Relaxed structures: Fm-3m CaS(100) on R-3m CsICl2(11-20)

8 cells of CaS(100) on 3 of CsICl2(11-20), with [03-1] along [1-102]; the film is strained by +3.4% and −0.9% in the plane and −0.2% along its normal. The learned potential PET-MAD placed the film on the substrate, for up to three pairs of terminations. DFT then relaxed up to 6 Å on each side of the interface, with the rest of the substrate held and the rest of the film rigid, and the same atoms of each slab alone.

The interface (56 Ca, 36 Cl, 18 Cs, 18 I and 56 S atoms), relaxed in r2SCAN+rVV10:
184
Lattice="3.7427 8.1012 0 -12.5879 8.1012 0 0 0 50.4" pbc="T T F"
I -9.874 8.097 7.046
I -4.431 8.097 7.046
I 1.013 8.097 7.046
Cl -0.897 1.787 7.089
Cl -6.26 6.301 7.092
Cl -0.816 6.301 7.092
Cl -8.042 9.888 7.089
Cl -2.598 9.888 7.089
Cl -7.96 14.403 7.092
Cs -3.574 4.049 7.397
Cs 1.869 4.049 7.397
Cs -5.275 12.15 7.397
Cs -7.154 8.097 10.281
Cs -1.71 8.097 10.281
Cs 3.733 8.097 10.281
Cl -2.756 2.339 10.377
I -0.856 4.047 10.378
Cl -4.399 5.757 10.371
Cl 1.044 5.757 10.371
Cl -9.9 10.44 10.377
Cl -4.457 10.44 10.377
I -8 12.148 10.378
I -2.556 12.148 10.378
Cl -6.1 13.858 10.371
Cl -0.808 1.688 13.49
Cs -3.572 4.051 13.49
Cs 1.871 4.051 13.49
Cl -6.337 6.413 13.49
Cl -0.893 6.413 13.49
I -9.866 8.101 13.49
I -4.423 8.101 13.49
I 1.021 8.101 13.49
Cl -7.952 9.789 13.49
Cl -2.509 9.789 13.49
Cs -5.273 12.152 13.49
Cl -8.037 14.515 13.49
Cs 0 0 16.608
Cl -2.764 2.363 16.608
I -6.294 4.051 16.608
I -0.85 4.051 16.608
Cl -4.38 5.739 16.608
Cl 1.063 5.739 16.608
Cs -7.144 8.101 16.608
Cs -1.701 8.101 16.608
Cl -9.909 10.464 16.608
Cl -4.465 10.464 16.608
I -7.995 12.152 16.608
Cl -6.081 13.84 16.608
Cl -0.813 1.76 19.731
Cl -6.319 6.368 19.734
Cl -0.871 6.441 19.745
I -9.86 8.116 19.708
I -4.415 8.079 19.743
I 1.025 8.15 19.741
Cl -7.979 9.844 19.707
Cl -2.519 9.789 19.745
Cl -7.999 14.492 19.711
Cs -3.565 4.062 19.846
Cs 1.87 4.093 19.81
Cs -5.259 12.14 19.806
Cs -12.502 8.122 22.689
Cs -7.208 8.142 22.685
Cs -1.692 8.129 22.837
Cl 1.077 5.907 22.912
Cl -4.455 10.355 22.916
I -7.979 12.184 22.918
I -0.789 4.15 22.977
I -2.587 12.11 22.977
Cl -9.852 10.431 23.135
Cl -6.107 13.937 23.126
Cl -2.521 2.269 23.223
Cl -4.607 5.899 23.239
S -11.909 8.15 26.192
S -7.742 8.163 26.19
Ca -1.476 2.101 26.334
Ca -5.583 6.112 26.331
S 0.326 8.144 26.262
S -3.64 8.167 26.257
Ca -9.92 10.206 26.302
Ca -5.989 14.207 26.305
S -3.528 4.106 26.39
S 0.553 4.08 26.401
Ca 2.468 6.09 26.392
Ca -5.786 10.223 26.382
S -7.953 12.208 26.421
S -3.871 12.235 26.401
Ca -1.557 6.074 26.462
Ca -1.756 10.24 26.457
S -1.41 2.065 29.148
S -5.65 6.15 29.146
Ca -11.867 8.157 29.107
Ca -7.78 8.159 29.106
Ca -3.7 8.16 29.138
Ca 0.382 8.157 29.139
S -9.903 10.159 29.137
S -6.002 14.258 29.137
Ca -3.53 4.108 29.174
Ca 0.564 4.079 29.166
S -1.571 6.134 29.193
S 2.5 6.143 29.163
S -5.817 10.172 29.159
S -1.746 10.182 29.191
Ca -7.952 12.208 29.165
Ca -3.881 12.237 29.165
Ca -1.403 2.082 31.981
S -3.53 4.108 31.981
S 0.553 4.108 31.981
Ca -5.656 6.133 31.981
Ca -1.574 6.133 31.981
Ca 2.509 6.133 31.981
S -11.865 8.158 31.981
S -7.782 8.158 31.981
S -3.7 8.158 31.981
S 0.383 8.158 31.981
Ca -9.909 10.184 31.981
Ca -5.826 10.184 31.981
Ca -1.744 10.184 31.981
S -7.953 12.209 31.981
S -3.87 12.209 31.981
Ca -5.996 14.234 31.981
S -1.403 2.082 34.819
Ca -3.53 4.108 34.819
Ca 0.553 4.108 34.819
S -5.656 6.133 34.819
S -1.574 6.133 34.819
S 2.509 6.133 34.819
Ca -11.865 8.158 34.819
Ca -7.782 8.158 34.819
Ca -3.7 8.158 34.819
Ca 0.383 8.158 34.819
S -9.909 10.184 34.819
S -5.826 10.184 34.819
S -1.744 10.184 34.819
Ca -7.953 12.209 34.819
Ca -3.87 12.209 34.819
S -5.996 14.234 34.819
Ca -1.403 2.082 37.656
S -3.53 4.108 37.656
S 0.553 4.108 37.656
Ca -5.656 6.133 37.656
Ca -1.574 6.133 37.656
Ca 2.509 6.133 37.656
S -11.865 8.158 37.656
S -7.782 8.158 37.656
S -3.7 8.158 37.656
S 0.383 8.158 37.656
Ca -9.909 10.184 37.656
Ca -5.826 10.184 37.656
Ca -1.744 10.184 37.656
S -7.953 12.209 37.656
S -3.87 12.209 37.656
Ca -5.996 14.234 37.656
S -1.404 2.082 40.47
Ca -3.528 4.106 40.505
Ca 0.554 4.106 40.505
S -5.657 6.133 40.47
S -1.574 6.133 40.47
S 2.508 6.133 40.47
Ca -11.864 8.156 40.505
Ca -7.781 8.156 40.505
Ca -3.698 8.156 40.505
Ca 0.384 8.156 40.505
S -9.909 10.183 40.47
S -5.827 10.183 40.47
S -1.744 10.183 40.47
Ca -7.951 12.207 40.505
Ca -3.868 12.207 40.505
S -5.997 14.234 40.47
Ca -1.401 2.079 43.25
Ca -5.653 6.13 43.25
Ca -1.571 6.13 43.25
Ca 2.512 6.13 43.25
Ca -9.906 10.181 43.25
Ca -5.823 10.181 43.25
Ca -1.741 10.181 43.25
Ca -5.993 14.231 43.25
S -3.527 4.106 43.333
S 0.555 4.106 43.333
S -11.863 8.156 43.333
S -7.78 8.156 43.333
S -3.697 8.156 43.333
S 0.385 8.156 43.333
S -7.95 12.207 43.333
S -3.867 12.207 43.333

The strained slab of Fm-3m CaS(100) alone (56 Ca and 56 S atoms), relaxed in r2SCAN+rVV10:
112
Lattice="3.7427 8.1012 0 -12.5879 8.1012 0 0 0 30.24" pbc="T T F"
S -3.529 4.116 6.606
S 0.554 4.116 6.607
S -11.863 8.166 6.605
S -7.782 8.167 6.605
S -3.699 8.167 6.605
S 0.386 8.166 6.605
S -7.951 12.217 6.606
S -3.868 12.217 6.606
Ca -1.401 2.09 6.69
Ca -5.65 6.137 6.69
Ca -1.568 6.137 6.691
Ca 2.512 6.139 6.69
Ca -9.904 10.189 6.69
Ca -5.822 10.191 6.69
Ca -1.742 10.191 6.691
Ca -5.993 14.24 6.69
Ca -3.53 4.116 9.437
Ca 0.554 4.115 9.436
Ca -11.864 8.166 9.435
Ca -7.782 8.168 9.435
Ca -3.7 8.167 9.435
Ca 0.384 8.166 9.435
Ca -7.952 12.217 9.436
Ca -3.87 12.219 9.437
S -1.404 2.091 9.467
S -5.656 6.143 9.467
S -1.573 6.142 9.469
S 2.51 6.143 9.468
S -9.909 10.192 9.467
S -5.826 10.193 9.468
S -1.744 10.194 9.469
S -5.996 14.245 9.467
Ca -1.403 2.093 12.284
S -3.529 4.118 12.284
S 0.554 4.118 12.284
Ca -5.655 6.143 12.284
Ca -1.573 6.144 12.284
Ca 2.51 6.144 12.284
S -11.864 8.169 12.284
S -7.782 8.169 12.284
S -3.699 8.169 12.284
S 0.384 8.169 12.284
Ca -9.908 10.194 12.284
Ca -5.825 10.194 12.284
Ca -1.743 10.194 12.284
S -7.952 12.219 12.284
S -3.869 12.219 12.284
Ca -5.995 14.245 12.284
S -1.403 2.093 15.121
Ca -3.529 4.118 15.121
Ca 0.554 4.118 15.121
S -5.655 6.143 15.121
S -1.573 6.144 15.121
S 2.51 6.144 15.121
Ca -11.864 8.169 15.121
Ca -7.782 8.169 15.121
Ca -3.699 8.169 15.121
Ca 0.384 8.169 15.121
S -9.908 10.194 15.121
S -5.825 10.194 15.121
S -1.743 10.194 15.121
Ca -7.952 12.219 15.121
Ca -3.869 12.219 15.121
S -5.995 14.245 15.121
Ca -1.403 2.093 17.959
S -3.529 4.118 17.959
S 0.554 4.118 17.959
Ca -5.655 6.143 17.959
Ca -1.573 6.144 17.959
Ca 2.51 6.144 17.959
S -11.864 8.169 17.959
S -7.782 8.169 17.959
S -3.699 8.169 17.959
S 0.384 8.169 17.959
Ca -9.908 10.194 17.959
Ca -5.825 10.194 17.959
Ca -1.743 10.194 17.959
S -7.952 12.219 17.959
S -3.869 12.219 17.959
Ca -5.995 14.245 17.959
S -1.403 2.092 20.772
Ca -3.527 4.116 20.807
Ca 0.555 4.116 20.807
S -5.656 6.143 20.772
S -1.573 6.143 20.772
S 2.509 6.143 20.772
Ca -11.863 8.167 20.807
Ca -7.78 8.167 20.807
Ca -3.697 8.167 20.807
Ca 0.385 8.167 20.807
S -9.909 10.194 20.772
S -5.826 10.194 20.772
S -1.743 10.194 20.772
Ca -7.95 12.217 20.807
Ca -3.867 12.218 20.807
S -5.996 14.244 20.772
Ca -1.4 2.09 23.552
S -3.527 4.116 23.635
S 0.556 4.116 23.635
Ca -5.653 6.141 23.552
Ca -1.57 6.141 23.552
Ca 2.513 6.141 23.552
S -11.862 8.167 23.635
S -7.779 8.167 23.635
S -3.697 8.167 23.635
S 0.386 8.167 23.635
Ca -9.905 10.191 23.552
Ca -5.823 10.191 23.552
Ca -1.74 10.191 23.552
S -7.949 12.218 23.635
S -3.867 12.218 23.635
Ca -5.992 14.242 23.552
